Relaxed point defects in Be3B2Ga2S9 (P1)

Each is one defect in a periodic cell, named by the atoms that it adds and removes. Nearby atoms may have rearranged, and its site needn't be the most stable one. Unless it was free, the lattice is the bulk crystal's, which may come from another functional.

One interstitial Li atom (B2Be3Ga2LiS9, net moment 1 μB), relaxed in r2SCAN with the lattice free:
17
Lattice="2.152 0.4359 4.6383 5.7948 0.0189 0.063 1.3474 10.0216 -4.8044" pbc="T T T"
S 2.281 8.237 -3.593
Ga 4.53 9.113 -3.349
S 5.28 7.207 -1.7
Be 7.267 7.983 -1.574
S 7.173 10.007 -0.963
S 2.912 2.985 -0.336
S 2.502 6.628 -0.323
Ga 5.06 3.723 -0.104
B 4.36 7.029 0.005
S 5.207 5.656 1.075
S 6.12 2.14 1.221
B 2.163 2.697 1.43
Be 7.25 6.078 1.482
S 3.044 1.322 2.45
S 8.109 4.384 2.441
Be 5.025 1.724 3.011
Li 2.198 0.499 4.546
